Relaxed point defects in Rb2K2OBr2 (I4/mmm)

Each is one defect in a periodic cell, named by the atoms that it adds and removes. Nearby atoms may have rearranged, and its site needn't be the most stable one. Unless it was free, the lattice is the bulk crystal's, which may come from another functional.

One Br vacancy (Br17K18O9Rb18, net moment 1 μB), relaxed in r2SCAN+rVV10:
62
Lattice="-7.7004 -7.7004 -8.5433 -15.4009 0 -17.0865 15.4009 15.4009 0" pbc="T T T"
Rb -15.401 -5.134 -19.756
Rb -10.267 0 -19.756
Rb -5.07 5.07 -19.788
Br -12.851 -2.55 -19.468
Br -7.7 2.531 -19.458
Br -2.531 7.7 -19.458
O -15.401 -5.131 -17.087
K -12.839 -5.13 -17.091
K -10.271 -2.562 -17.091
K -12.836 0 -17.084
O -10.27 0 -17.087
K -10.271 2.562 -17.091
K -7.7 5.081 -17.096
O -5.138 5.138 -17.121
K -5.081 7.7 -17.096
K -2.562 10.271 -17.091
K 0 12.836 -17.084
Br -12.807 -2.594 -14.749
Br -7.7 2.571 -14.721
Br -2.571 7.7 -14.721
Rb -10.275 0 -14.418
Rb -5.144 5.144 -14.44
Rb 0 10.275 -14.418
Rb -7.7 -2.567 -11.213
Rb -2.631 2.631 -11.244
Rb 2.567 7.7 -11.213
Br -5.17 0 -10.915
Br 0 5.17 -10.915
Br 5.151 10.25 -10.925
K -2.619 0 -8.553
O -2.563 2.563 -8.577
K 0 2.619 -8.553
O -7.7 -2.569 -8.544
K -5.138 -2.571 -8.548
K -7.7 0 -8.543
K 2.571 5.138 -8.548
K 0 7.7 -8.543
O 2.569 7.7 -8.544
K 5.135 7.7 -8.541
O 7.7 7.7 -8.527
K 2.571 10.262 -8.548
K 7.7 10.266 -8.541
K 5.138 12.83 -8.548
Br -5.106 -5.106 -6.206
Br -5.13 0 -6.178
Br 0 0 -6.193
Br 0 5.13 -6.178
Br 5.106 5.106 -6.206
Br 5.106 10.294 -6.206
Rb -2.557 -2.557 -5.896
Rb -2.557 2.557 -5.896
Rb 2.557 2.557 -5.896
Rb 2.574 7.7 -5.875
Rb 7.7 7.7 -5.863
Rb 7.7 12.826 -5.875
Rb 0 0 -2.665
Rb 5.07 5.07 -2.701
Rb 10.331 10.331 -2.701
Br 2.55 2.55 -2.381
Br 12.851 12.851 -2.381
O 5.138 5.138 -0.034
O 10.263 10.263 -0.034
